Relaxed crystal structures

MoRuGe (F-43m), relaxed in r2SCAN:
{"group": "F-43m", "cell": {"a": 5.851}, "sites": [["Mo", "4a", 0, 0, 0], ["Ge", "4b", 0.5, 0.5, 0.5], ["Ru", "4c", 0.25, 0.25, 0.25]]}

Ru2HfSn (Fm-3m), relaxed in r2SCAN:
{"group": "Fm-3m", "cell": {"a": 6.403}, "sites": [["Hf", "4a", 0, 0, 0], ["Sn", "4b", 0.5, 0.5, 0.5], ["Ru", "8c", 0.25, 0.25, 0.25]]}

Zr2Ru4SnGe (R-3m), relaxed in r2SCAN:
{"group": "R-3m", "cell": {"a": 4.485, "c": 21.967}, "sites": [["Ge", "3a", 0, 0, 0], ["Sn", "3b", 0, 0, 0.5], ["Zr", "6c", 0, 0, 0.2516], ["Ru", "6c", 0, 0, 0.1226], ["Ru", "6c", 0, 0, 0.3731]]}

Ru2TiGe (P4/mmm), relaxed in r2SCAN:
{"group": "P4/mmm", "cell": {"a": 3.065, "c": 5.943}, "sites": [["Ti", "1a", 0, 0, 0], ["Ge", "1b", 0, 0, 0.5], ["Ru", "2h", 0.5, 0.5, 0.2548]]}

Ru2TiGe (P63/mmc), relaxed in r2SCAN:
{"group": "P6_3/mmc", "cell": {"a": 4.147, "c": 8.146}, "sites": [["Ge", "2a", 0, 0, 0], ["Ti", "2c", "1/3", "2/3", 0.25], ["Ru", "4f", "1/3", "2/3", 0.5945]]}
